Relaxed structures from a DFT study of Ge on C's site in B4C (Cm)

They can include metastable forms and reference structures, such as a clean host or a free molecule. Learned potentials proposed many of the starting structures, and made any amorphous part.

A periodic cell (B96C23Ge, charge +2), relaxed in r2SCAN:
120
Lattice="-4.8622 0 8.8409 -8.7521 -5.594 -0.0004 8.7521 -5.594 0.0004" pbc="T T T"
B -0.01 -5.596 0.002
B 0.865 -9.729 0.505
B -3.463 -6.97 0.504
B 0.865 -7.028 0.537
B 5.231 -6.954 0.536
B -3.462 -4.219 0.507
B 0.864 -4.163 0.535
B 5.233 -4.235 0.534
B 0.863 -1.462 0.502
B -6.392 -6.494 1.265
B -6.387 -4.705 1.266
B -0.544 -10.27 1.449
B -1.99 -9.287 1.361
B -4.906 -7.481 1.44
B -1.996 -7.483 1.365
B -0.579 -6.499 1.442
B 2.366 -6.493 1.365
B -0.578 -4.687 1.438
B 2.366 -4.7 1.361
B -4.905 -3.704 1.443
B -1.996 -3.709 1.37
B -1.991 -1.904 1.36
B -0.547 -0.915 1.448
B 3.787 -7.472 1.453
B 3.786 -3.715 1.456
B -5.048 -5.613 2.157
B 0.976 -9.748 2.275
B -3.461 -6.985 2.295
B 0.931 -7.012 2.286
B 5.32 -6.961 2.285
B -3.46 -4.201 2.295
B 0.931 -4.176 2.284
B 5.321 -4.228 2.284
B 0.972 -1.443 2.272
B -6.905 -5.599 2.662
B -2.555 -8.399 2.814
B 1.806 -5.593 2.813
B -2.554 -2.787 2.815
B -4.348 -8.439 2.943
B -8.703 -5.597 2.915
B -0.004 -5.593 2.912
B -4.349 -2.752 2.942
C 1.086 -8.393 3.106
C -3.6 -5.593 3.102
C 5.449 -5.594 3.113
C 1.086 -2.798 3.106
B -0.26 -8.366 3.594
B 4.106 -5.594 3.599
B -0.26 -2.821 3.595
C -1.606 -8.382 4.089
Ge -5.509 -5.589 4.125
C 2.764 -5.593 4.091
C -1.605 -2.802 4.091
C -5.051 -8.494 4.444
B 1.941 -8.325 4.437
B -11.162 -5.594 4.419
C -9.423 -5.593 4.397
B -2.593 -5.596 4.44
C -0.771 -5.593 4.379
B 1.94 -2.863 4.436
C -5.049 -2.691 4.444
B -1.541 -9.747 4.947
B -1.603 -7.013 4.939
B -1.606 -4.175 4.938
B -1.537 -1.44 4.948
B -5.861 -7.183 5.024
B 2.818 -6.909 4.975
B 2.819 -4.278 4.974
B -5.856 -4.002 5.025
B -4.411 -9.359 5.81
B -4.392 -7.579 5.834
B -8.771 -6.5 5.764
B -0.082 -6.484 5.765
B -8.771 -4.689 5.762
B -0.082 -4.706 5.763
B -4.39 -3.609 5.839
B -4.41 -1.831 5.809
B -2.973 -10.293 5.86
B -7.359 -7.511 5.865
B 1.359 -7.45 5.866
B -3.032 -6.52 5.889
B -3.033 -4.666 5.888
B -7.358 -3.675 5.867
B 1.359 -3.735 5.87
B -2.972 -0.892 5.863
B -1.461 -9.763 6.691
B -5.848 -7.013 6.732
B -1.5 -7.013 6.696
B 2.876 -6.939 6.726
B -5.846 -4.172 6.73
B -1.501 -4.174 6.696
B 2.878 -4.246 6.726
B -1.46 -1.423 6.691
B -9.334 -5.593 7.209
B -0.638 -5.593 7.218
B -4.989 -8.434 7.253
B -11.128 -5.594 7.3
B -2.423 -5.594 7.345
B -4.989 -2.751 7.253
B -6.784 -8.412 7.351
B -6.784 -2.776 7.352
C -1.351 -8.394 7.518
C -5.711 -5.593 7.496
C -1.351 -2.794 7.518
C 3.002 -5.593 7.572
B -2.701 -8.368 7.969
B -7.053 -5.592 7.972
B 1.649 -5.597 8.005
B -2.701 -2.822 7.965
C -4.027 -8.386 8.519
C -8.387 -5.593 8.509
C 0.311 -5.596 8.513
C -4.027 -2.802 8.517
C -7.505 -8.401 8.831
B -0.492 -8.395 8.837
B -13.599 -5.595 8.84
C -11.887 -5.594 8.755
C -3.141 -5.595 8.831
C -7.503 -2.787 8.833
B -0.492 -2.795 8.836

A periodic cell (B96C23Ge, charge +4), relaxed in r2SCAN:
120
Lattice="-4.8622 0 8.8409 -8.7521 -5.594 -0.0004 8.7521 -5.594 0.0004" pbc="T T T"
B -0.004 -5.595 0.009
C 1.724 -5.594 0.002
B 0.872 -9.736 0.5
B -3.46 -6.965 0.503
B 0.868 -7.027 0.542
B 5.239 -6.957 0.531
B -3.46 -4.221 0.508
B 0.868 -4.161 0.542
B 5.239 -4.232 0.531
B 0.86 -1.464 0.498
B -6.397 -6.499 1.26
B -6.378 -4.713 1.268
B -0.548 -10.272 1.444
B -1.987 -9.282 1.362
B -4.909 -7.479 1.435
B -1.997 -7.478 1.369
B 3.79 -7.47 1.448
B -0.575 -6.499 1.445
B 2.37 -6.495 1.368
B -0.576 -4.686 1.442
B 2.367 -4.7 1.367
B -4.903 -3.709 1.438
B -1.993 -3.711 1.372
B -1.989 -1.907 1.357
B -0.552 -0.917 1.439
B 3.789 -3.717 1.453
B -5.007 -5.648 2.105
B 0.98 -9.753 2.274
B -3.466 -6.983 2.295
B 0.933 -7.015 2.289
B 5.32 -6.959 2.281
B -3.457 -4.196 2.293
B 0.931 -4.175 2.287
B 5.32 -4.228 2.281
B 0.968 -1.444 2.264
B -6.91 -5.614 2.667
B -2.56 -8.401 2.815
B 1.808 -5.595 2.815
B -2.556 -2.784 2.813
B -4.353 -8.44 2.935
B -8.713 -5.596 2.91
B -0.003 -5.595 2.912
B -4.349 -2.753 2.933
C 1.083 -8.402 3.105
C -3.594 -5.588 3.113
C 5.448 -5.595 3.109
C 1.076 -2.795 3.103
B -0.269 -8.371 3.575
B 4.103 -5.597 3.581
B -0.276 -2.813 3.574
C -1.611 -8.382 4.09
Ge -5.471 -5.592 4.082
C 2.765 -5.593 4.103
C -1.614 -2.798 4.093
C -5.06 -8.489 4.433
B 1.924 -8.354 4.426
B -11.169 -5.593 4.413
C -9.428 -5.593 4.392
B -2.589 -5.588 4.429
C -0.773 -5.59 4.371
B 1.911 -2.84 4.427
C -5.049 -2.701 4.438
B -1.542 -9.748 4.943
B -1.604 -7.026 4.93
B -1.6 -4.158 4.936
B -1.542 -1.439 4.946
B 2.816 -6.918 4.963
B 2.811 -4.273 4.96
B -5.875 -7.187 5.052
B -5.849 -4.014 5.052
B -4.396 -9.348 5.794
B -4.425 -7.574 5.811
B -8.785 -6.491 5.764
B -0.089 -6.466 5.758
B -8.781 -4.698 5.758
B -0.098 -4.723 5.754
B -4.408 -3.6 5.83
B -4.396 -1.843 5.799
B -2.972 -10.295 5.858
B -7.386 -7.507 5.883
B 1.368 -7.483 5.876
B -3.009 -6.485 5.902
B -3.013 -4.688 5.901
B -7.37 -3.683 5.885
B 1.37 -3.706 5.887
B -2.972 -0.886 5.865
B -1.464 -9.762 6.693
B -1.497 -7.023 6.712
B 2.867 -6.949 6.731
B -5.853 -4.182 6.75
B -1.498 -4.16 6.711
B 2.869 -4.228 6.727
B -1.466 -1.421 6.694
B -5.864 -6.996 6.754
B -9.339 -5.592 7.213
B -0.636 -5.594 7.237
B -4.994 -8.426 7.275
B -11.13 -5.591 7.306
B -4.989 -2.757 7.267
B -6.789 -8.402 7.37
B -2.417 -5.592 7.371
B -6.785 -2.783 7.368
C -1.342 -8.397 7.517
C -5.708 -5.591 7.508
C 3.027 -5.589 7.546
C -1.349 -2.789 7.52
B -2.689 -8.376 7.98
B -7.053 -5.585 7.988
B 1.665 -5.594 7.984
B -2.697 -2.809 7.979
C -4.019 -8.38 8.521
C -8.392 -5.592 8.507
C 0.332 -5.593 8.51
C -4.027 -2.805 8.518
B -9.239 -8.385 8.834
C -7.503 -8.397 8.839
B -13.591 -5.596 8.832
C -11.886 -5.594 8.755
B -9.236 -2.803 8.836
C -7.501 -2.79 8.839

A periodic cell (B96C23Ge, charge -2), relaxed in r2SCAN:
120
Lattice="-4.8622 0 8.8409 -8.7521 -5.594 -0.0004 8.7521 -5.594 0.0004" pbc="T T T"
B 4.375 -2.798 0.008
B 0.74 -9.753 0.504
B 0.888 -7.068 0.523
B -3.501 -6.962 0.533
B 5.217 -6.978 0.523
B 0.892 -4.176 0.511
B 5.227 -4.244 0.528
B 0.831 -1.455 0.494
B -3.566 -4.223 0.56
B -5.292 -3.623 1.048
B -6.493 -4.753 1.24
B -2.029 -9.317 1.333
B -1.994 -7.519 1.336
B -6.428 -6.52 1.31
B 2.389 -6.484 1.349
B 2.384 -4.696 1.344
B -1.928 -3.638 1.277
B -2.009 -1.873 1.344
B -0.644 -10.302 1.407
B -4.957 -7.476 1.444
B -0.564 -6.513 1.422
B -0.549 -4.685 1.399
B 3.8 -3.702 1.443
B -0.627 -0.924 1.408
B 3.797 -7.494 1.456
B 0.868 -9.769 2.223
B 0.876 -1.455 2.229
B -3.406 -6.972 2.282
B 0.942 -7.015 2.272
B -3.086 -4.272 2.265
B 0.946 -4.176 2.263
B 5.309 -4.236 2.277
B -3.459 -1.426 2.289
B -7.104 -5.615 2.619
B -2.555 -8.41 2.786
B 1.815 -5.593 2.792
B -2.457 -2.781 2.77
B -4.344 -8.4 2.924
B -8.793 -5.61 2.864
B 0.023 -5.589 2.898
B -4.37 -2.969 2.933
C -3.098 -5.626 3.016
C 1.069 -8.399 3.092
C 5.459 -5.619 3.108
B -4.359 -4.83 3.098
C 1.094 -2.81 3.089
B 4.108 -5.643 3.541
B -0.252 -2.78 3.548
B -0.27 -8.398 3.571
Ge -5.861 -5.567 4.011
C -1.605 -8.394 4.08
C 2.777 -5.593 4.075
C -1.567 -2.786 4.104
C -5.033 -8.477 4.429
B 1.922 -8.34 4.441
B -11.172 -5.6 4.425
C -9.446 -5.595 4.394
B -2.426 -5.601 4.408
C -0.683 -5.577 4.401
B 1.958 -2.845 4.426
C -5.073 -2.736 4.463
B -1.543 -7.016 4.936
B -1.549 -4.154 4.946
B -1.55 -9.753 4.954
B -5.826 -7.156 5.013
B 2.814 -6.922 4.959
B 2.838 -4.264 4.959
B -1.529 -1.432 4.952
B -5.948 -4.028 5.09
B -4.39 -9.341 5.799
B -4.353 -7.555 5.81
B -8.766 -6.491 5.775
B -2.99 -6.503 5.845
B -0.054 -6.468 5.77
B -8.792 -4.683 5.785
B -3.011 -4.678 5.839
B -0.044 -4.686 5.778
B -4.421 -3.644 5.812
B -4.42 -1.853 5.799
B -2.98 -10.296 5.857
B -7.333 -7.514 5.868
B 1.364 -7.433 5.865
B 1.393 -3.721 5.869
B -7.399 -3.634 5.911
B -2.979 -0.9 5.857
B -1.482 -9.741 6.706
B -10.219 -7.01 6.699
B -5.815 -7.014 6.726
B -1.493 -7.014 6.665
B 2.876 -6.94 6.705
B -1.492 -4.17 6.692
B 2.911 -4.229 6.709
B -5.876 -4.166 6.755
B -9.352 -5.587 7.221
B -0.626 -5.59 7.208
B -4.992 -2.762 7.237
B -6.744 -8.414 7.346
B -4.886 -8.42 7.253
B -11.172 -5.59 7.314
B -2.41 -5.605 7.309
C -1.343 -8.34 7.44
B -6.79 -2.746 7.36
C -5.725 -5.599 7.511
C 2.965 -5.591 7.523
C -1.356 -2.793 7.525
B -7.066 -5.583 8.004
B 1.628 -5.607 8.003
B -2.701 -2.796 7.991
B -2.408 -8.603 8.471
C -3.944 -8.428 8.531
C -8.402 -5.591 8.516
C 0.298 -5.601 8.517
C -4.039 -2.808 8.498
B -0.494 -8.372 8.748
C -7.505 -8.412 8.818
C -11.97 -5.628 8.766
B -4.846 -5.615 8.831
C -3.116 -5.608 8.81
B 3.823 -5.61 8.828
C -7.474 -2.754 8.821

A periodic cell (B96C23Ge, charge -1, atomic moments summing to 0.6 μB), relaxed in r2SCAN:
120
Lattice="-4.8622 0 8.8409 -8.7521 -5.594 -0.0004 8.7521 -5.594 0.0004" pbc="T T T"
B -4.399 -8.375 0.018
B -4.398 -2.811 0.018
B 0.825 -9.746 0.493
B -3.477 -6.968 0.495
B 0.875 -7.025 0.525
B 5.215 -6.953 0.538
B -3.472 -4.218 0.496
B 0.873 -4.161 0.526
B 5.217 -4.233 0.538
B 0.825 -1.442 0.493
B -2.029 -9.301 1.318
B -1.984 -7.503 1.324
B -6.437 -6.485 1.301
B -6.433 -4.706 1.3
B 2.382 -4.691 1.35
B -1.981 -3.683 1.326
B -2.027 -1.888 1.315
B -0.633 -10.275 1.382
B 3.794 -7.499 1.444
B -0.568 -6.503 1.427
B 2.382 -6.498 1.351
B -0.568 -4.683 1.426
B 3.795 -3.687 1.447
B -0.632 -0.911 1.386
B -4.952 -7.409 1.463
B -4.948 -3.778 1.465
B 0.874 -9.747 2.222
B -3.363 -6.949 2.249
B -3.362 -4.238 2.249
B 0.878 -1.44 2.223
B 0.939 -7.013 2.272
B 5.306 -6.974 2.279
B 0.938 -4.174 2.273
B 5.307 -4.212 2.279
B -7.132 -5.594 2.632
B -2.549 -8.396 2.788
B -8.817 -5.594 2.841
B -4.414 -5.599 2.835
B 1.819 -5.593 2.794
B -2.547 -2.79 2.787
B -4.348 -8.394 2.929
B 0.028 -5.594 2.914
B -4.345 -2.795 2.926
C -2.988 -5.592 3.022
C 1.072 -8.389 3.091
C 5.444 -5.593 3.099
C 1.072 -2.799 3.093
B -0.268 -8.39 3.568
B 4.104 -5.596 3.576
B -0.265 -2.799 3.575
Ge -5.885 -5.592 4.019
C -1.601 -8.39 4.084
C 2.768 -5.594 4.084
C -1.601 -2.796 4.084
C -5.056 -8.46 4.432
B 1.933 -8.341 4.431
C -9.467 -5.592 4.373
B -2.393 -5.595 4.424
C -0.664 -5.594 4.431
B 6.315 -5.595 4.422
B 1.933 -2.849 4.431
C -5.056 -2.726 4.431
B -1.558 -9.753 4.943
B -1.553 -1.435 4.942
B -5.891 -7.157 5.033
B -1.539 -7.031 4.958
B 2.814 -6.926 4.96
B 2.819 -4.265 4.961
B -1.543 -4.157 4.959
B -5.887 -4.032 5.031
B -4.421 -9.338 5.797
B -4.397 -7.549 5.799
B -8.789 -6.5 5.757
B -0.041 -6.487 5.794
B -8.79 -4.691 5.754
B -3.002 -4.681 5.849
B -0.041 -4.702 5.791
B -4.396 -3.644 5.8
B -4.42 -1.855 5.794
B -2.993 -10.291 5.858
B -7.372 -7.527 5.874
B 1.373 -7.454 5.87
B -3.001 -6.508 5.853
B -7.371 -3.663 5.872
B 1.373 -3.734 5.871
B -2.992 -0.897 5.86
B -1.48 -9.768 6.69
B -5.856 -7.011 6.725
B -1.484 -7.018 6.703
B 2.878 -6.95 6.708
B -5.855 -4.179 6.721
B -1.488 -4.17 6.704
B 2.878 -4.242 6.708
B -1.478 -1.42 6.69
B -4.988 -8.421 7.232
B -9.353 -5.593 7.203
B -0.617 -5.592 7.227
B -4.987 -2.77 7.23
B -6.791 -8.422 7.342
B -11.16 -5.595 7.311
B -2.408 -5.595 7.324
B -6.79 -2.772 7.34
C -1.363 -8.4 7.525
C -5.715 -5.595 7.504
C 2.967 -5.596 7.526
C -1.365 -2.788 7.526
B -2.705 -8.389 8
B -7.06 -5.593 7.97
B -2.707 -2.794 8.002
B 1.648 -5.597 8.071
C -4.042 -8.385 8.504
C -8.395 -5.591 8.484
C 0.294 -5.592 8.534
C -4.045 -2.8 8.504
C -7.521 -8.402 8.807
C -11.92 -5.593 8.772
B -4.861 -5.594 8.838
C -3.123 -5.592 8.818
B 3.853 -5.596 8.813
C -7.52 -2.782 8.808

A periodic cell (B96C23Ge, charge +1, atomic moments summing to 0.7 μB), relaxed in r2SCAN:
120
Lattice="-4.8622 0 8.8409 -8.7521 -5.594 -0.0004 8.7521 -5.594 0.0004" pbc="T T T"
B -4.385 -8.371 0.007
B 0.003 -5.595 0.001
B -4.383 -2.823 0.011
B 0.835 -9.74 0.494
B -3.466 -6.963 0.495
B 0.873 -7.029 0.532
B 5.217 -6.965 0.542
B -3.453 -4.226 0.492
B 0.873 -4.161 0.532
B 5.221 -4.226 0.539
B 0.834 -1.45 0.494
B -2.012 -9.282 1.344
B -1.988 -7.488 1.336
B -6.438 -6.49 1.282
B -6.437 -4.712 1.28
B -1.98 -3.698 1.335
B -2.01 -1.904 1.343
B -0.605 -10.269 1.41
B -0.57 -6.5 1.436
B 2.375 -6.502 1.364
B -0.566 -4.687 1.434
B 2.376 -4.694 1.361
B -0.606 -0.915 1.411
B 3.791 -7.504 1.47
B -4.948 -7.419 1.455
B -4.937 -3.779 1.467
B 3.791 -3.688 1.466
B 0.906 -9.743 2.241
B 0.902 -1.448 2.239
B -3.408 -6.972 2.277
B 0.935 -7.014 2.283
B 5.314 -6.966 2.285
B -3.382 -4.207 2.278
B 0.937 -4.176 2.282
B 5.313 -4.218 2.283
B -4.554 -5.55 2.512
B -7.08 -5.599 2.625
B -2.557 -8.398 2.812
B 1.814 -5.594 2.806
B -2.55 -2.781 2.815
B -4.347 -8.418 2.942
B -8.786 -5.595 2.869
B 0.016 -5.594 2.917
B -4.34 -2.765 2.949
C 1.077 -8.392 3.101
C -3.197 -5.59 3.1
C 5.443 -5.592 3.107
C 1.077 -2.799 3.1
B -0.263 -8.382 3.586
B 4.102 -5.591 3.594
B -0.261 -2.805 3.589
Ge -5.813 -5.589 4.039
C -1.604 -8.383 4.09
C 2.764 -5.593 4.092
C -1.601 -2.799 4.094
C -5.053 -8.472 4.437
B 1.941 -8.336 4.433
B -11.179 -5.593 4.423
C -9.455 -5.591 4.383
C -0.704 -5.593 4.415
B 1.939 -2.852 4.431
C -5.048 -2.713 4.441
B -2.445 -5.595 4.454
B -1.552 -9.749 4.948
B -1.548 -1.434 4.949
B -5.868 -7.161 5.024
B -1.556 -7.029 4.963
B 2.818 -6.919 4.967
B 2.818 -4.267 4.966
B -1.56 -4.157 4.965
B -5.862 -4.023 5.029
B -4.414 -9.341 5.802
B -4.389 -7.554 5.816
B -8.782 -6.497 5.761
B -0.052 -6.488 5.787
B -8.783 -4.689 5.759
B -0.053 -4.702 5.785
B -4.387 -3.633 5.82
B -4.412 -1.848 5.803
B -2.986 -10.289 5.861
B -7.363 -7.512 5.865
B 1.371 -7.456 5.868
B -3.007 -6.515 5.877
B -3.008 -4.672 5.875
B -7.361 -3.672 5.869
B 1.37 -3.729 5.87
B -2.985 -0.894 5.864
B -1.473 -9.765 6.695
B -5.849 -7.007 6.725
B -1.484 -7.017 6.711
B 2.88 -6.946 6.714
B -5.846 -4.178 6.726
B -1.486 -4.17 6.711
B 2.88 -4.238 6.712
B -1.471 -1.42 6.694
B -4.988 -8.421 7.241
B -9.348 -5.592 7.206
B -0.621 -5.594 7.23
B -4.987 -2.764 7.242
B -6.785 -8.413 7.343
B -11.151 -5.594 7.309
B -2.411 -5.594 7.34
B -6.783 -2.773 7.343
C -1.357 -8.4 7.533
C -5.703 -5.593 7.501
C 2.977 -5.592 7.538
C -1.358 -2.788 7.53
B -2.706 -8.386 7.989
B -7.048 -5.596 7.959
B 1.638 -5.599 8.012
B -2.707 -2.8 7.988
C -4.04 -8.385 8.509
C -8.383 -5.594 8.49
C 0.305 -5.597 8.537
C -4.04 -2.802 8.511
C -7.513 -8.408 8.819
C -11.918 -5.594 8.766
C -3.127 -5.594 8.829
B 3.859 -5.595 8.825
C -7.511 -2.777 8.82

A periodic cell (B96C23Ge, charge +3, atomic moments summing to 0.8 μB), relaxed in r2SCAN:
120
Lattice="-4.8622 0 8.8409 -8.7521 -5.594 -0.0004 8.7521 -5.594 0.0004" pbc="T T T"
B -0.007 -5.595 0.006
B 0.866 -9.731 0.501
B -3.462 -6.968 0.505
B 0.867 -7.026 0.539
B 5.234 -6.956 0.535
B -3.46 -4.22 0.507
B 0.865 -4.162 0.539
B 5.237 -4.233 0.533
B 0.862 -1.462 0.501
B -6.393 -6.496 1.261
B -6.387 -4.707 1.263
B -0.547 -10.272 1.446
B -1.989 -9.285 1.363
B -4.906 -7.48 1.437
B -1.996 -7.48 1.368
B -0.577 -6.5 1.443
B 2.368 -6.493 1.366
B -0.577 -4.687 1.441
B 2.367 -4.699 1.364
B -4.902 -3.708 1.442
B -1.994 -3.709 1.37
B -1.99 -1.905 1.359
B -0.548 -0.916 1.444
B 3.787 -7.473 1.452
B 3.787 -3.716 1.454
B -5.044 -5.615 2.124
B 0.977 -9.75 2.273
B -3.462 -6.982 2.295
B 0.933 -7.014 2.287
B 5.32 -6.961 2.284
B -3.456 -4.203 2.294
B 0.931 -4.176 2.286
B 5.322 -4.227 2.283
B 0.972 -1.442 2.27
B -6.902 -5.602 2.665
B -2.557 -8.399 2.814
B 1.807 -5.594 2.814
B -2.555 -2.787 2.814
B -4.35 -8.437 2.938
B -8.707 -5.596 2.914
B -0.002 -5.595 2.912
B -4.348 -2.755 2.938
C 1.085 -8.397 3.105
C -3.595 -5.592 3.11
C 5.449 -5.595 3.111
C 1.082 -2.795 3.103
B -0.265 -8.37 3.584
B 4.105 -5.595 3.59
B -0.267 -2.816 3.584
C -1.608 -8.383 4.09
Ge -5.475 -5.589 4.106
C 2.765 -5.593 4.096
C -1.609 -2.8 4.091
C -5.055 -8.49 4.437
B 1.931 -8.34 4.431
B -11.164 -5.594 4.416
C -9.424 -5.593 4.396
B -2.589 -5.592 4.433
C -0.768 -5.591 4.376
B 1.927 -2.85 4.43
C -5.051 -2.697 4.44
B -1.541 -9.748 4.946
B -1.602 -7.02 4.933
B -1.602 -4.166 4.937
B -1.539 -1.439 4.947
B -5.868 -7.184 5.042
B 2.816 -6.915 4.968
B 2.816 -4.274 4.965
B -5.857 -4.006 5.044
B -4.402 -9.354 5.802
B -4.41 -7.576 5.823
B -8.779 -6.497 5.766
B -0.086 -6.475 5.761
B -8.777 -4.693 5.763
B -0.089 -4.716 5.759
B -4.403 -3.607 5.833
B -4.403 -1.836 5.804
B -2.973 -10.294 5.857
B -7.374 -7.506 5.873
B 1.364 -7.468 5.871
B -3.019 -6.501 5.895
B -3.02 -4.68 5.894
B -7.368 -3.682 5.875
B 1.365 -3.718 5.876
B -2.973 -0.891 5.861
B -1.464 -9.764 6.692
B -5.856 -7.005 6.744
B -1.498 -7.02 6.704
B 2.871 -6.947 6.727
B -5.851 -4.179 6.742
B -1.499 -4.167 6.705
B 2.874 -4.237 6.725
B -1.464 -1.422 6.691
B -9.338 -5.593 7.211
B -0.637 -5.594 7.228
B -4.991 -8.429 7.263
B -11.131 -5.594 7.3
B -4.989 -2.755 7.26
B -6.788 -8.406 7.359
B -2.419 -5.593 7.359
B -6.786 -2.781 7.359
C -1.348 -8.396 7.518
C -5.711 -5.593 7.504
C -1.35 -2.791 7.519
C 3.013 -5.591 7.557
B -2.696 -8.374 7.976
B -7.055 -5.591 7.982
B 1.657 -5.596 7.997
B -2.699 -2.814 7.974
C -4.025 -8.383 8.519
C -8.391 -5.593 8.509
C 0.321 -5.595 8.512
C -4.027 -2.803 8.517
C -7.503 -8.399 8.835
B -13.596 -5.597 8.835
C -11.888 -5.594 8.753
C -3.14 -5.593 8.837
B -9.241 -2.803 8.837
C -7.503 -2.788 8.836
B -0.489 -2.794 8.835

A periodic cell (B96C23Ge), relaxed in r2SCAN:
120
Lattice="-4.8622 0 8.8409 -8.7521 -5.594 -0.0004 8.7521 -5.594 0.0004" pbc="T T T"
B -0.011 -5.594 0.004
B 0.87 -9.75 0.512
B -3.514 -6.995 0.486
B 0.865 -7.029 0.526
B 5.254 -6.933 0.506
B 5.255 -4.252 0.506
B -3.509 -4.19 0.485
B 0.861 -4.156 0.526
B 0.875 -1.435 0.511
B -1.998 -9.327 1.32
B -2.004 -7.537 1.313
B -6.371 -6.499 1.345
B 2.368 -6.483 1.336
B -6.372 -4.687 1.343
B 2.367 -4.704 1.334
B -2.005 -3.651 1.317
B -1.997 -1.862 1.321
B -0.582 -10.287 1.397
B -4.972 -7.54 1.394
B 3.794 -7.436 1.398
B -0.586 -6.508 1.437
B -0.588 -4.678 1.435
B 3.793 -3.747 1.402
B -4.971 -3.645 1.396
B -0.581 -0.9 1.4
B -3.477 -7.17 2.161
B -3.477 -4.017 2.164
B 0.917 -9.762 2.254
B 0.94 -7.017 2.274
B 5.318 -6.933 2.255
B 5.319 -4.252 2.254
B 0.937 -4.169 2.274
B 0.921 -1.424 2.253
B -2.555 -8.447 2.766
B -7.003 -5.592 2.77
B 1.819 -5.591 2.787
B -2.556 -2.739 2.769
B -4.373 -8.451 2.866
B -8.77 -5.593 2.865
B 0.037 -5.593 2.927
B -4.373 -2.734 2.866
C 1.066 -8.394 3.097
Ge -3.308 -5.597 3.116
C 5.454 -5.593 3.095
C 1.066 -2.793 3.098
B -0.278 -8.395 3.571
B 4.111 -5.593 3.562
B -0.278 -2.79 3.57
C -1.614 -8.395 4.078
B -4.935 -5.6 4.059
C 2.774 -5.592 4.074
C -1.614 -2.788 4.079
C -6.312 -5.592 4.156
C -5.083 -8.41 4.369
B 1.943 -8.378 4.415
C -9.452 -5.591 4.381
C -5.082 -2.774 4.37
B 1.942 -2.809 4.415
B -2.427 0.001 4.413
C -0.607 -5.592 4.463
B -2.23 -5.592 4.604
B -1.552 -9.756 4.94
B 2.826 -6.952 4.937
B 2.829 -4.234 4.936
B -1.549 -1.429 4.938
B -1.498 -7.064 4.993
B -5.976 -6.962 4.966
B -5.974 -4.226 4.965
B -1.502 -4.122 4.992
B -4.414 -9.277 5.742
B -4.414 -7.457 5.747
B -4.414 -1.911 5.742
B -2.998 -10.276 5.843
B -8.8 -6.497 5.766
B -0.003 -6.503 5.805
B -8.799 -4.691 5.764
B -0.003 -4.685 5.801
B -4.414 -3.732 5.75
B -2.997 -0.909 5.844
B -7.386 -7.5 5.874
B 1.4 -7.474 5.865
B -2.946 -6.497 5.907
B -2.947 -4.687 5.904
B -7.386 -3.683 5.875
B 1.4 -3.71 5.865
B -1.485 -9.767 6.689
B -5.87 -6.975 6.707
B -1.451 -7.021 6.725
B 2.919 -6.968 6.683
B -5.87 -4.21 6.706
B -1.452 -4.164 6.725
B 2.92 -4.217 6.681
B -1.484 -1.42 6.687
B -4.974 -8.382 7.202
B -9.362 -5.593 7.206
B -0.576 -5.591 7.232
B -4.975 -2.803 7.203
B -6.768 -8.416 7.322
B -11.159 -5.593 7.317
B -6.769 -2.771 7.322
B -2.376 -5.593 7.366
C -1.355 -8.395 7.513
C -5.742 -5.593 7.521
C 3.048 -5.592 7.492
C -1.353 -2.792 7.513
B -2.694 -8.389 7.996
B -7.085 -5.593 8.003
B 1.71 -5.587 7.982
B -2.693 -2.798 7.995
C -4.034 -8.384 8.496
C -8.423 -5.591 8.506
C 0.377 -5.591 8.493
C -4.034 -2.8 8.496
C -7.505 -8.424 8.788
B -0.491 -8.361 8.816
C -11.878 -5.591 8.809
C -3.134 -5.591 8.828
B 3.899 -5.594 8.821
C -7.505 -2.758 8.788
B -0.492 -2.827 8.817
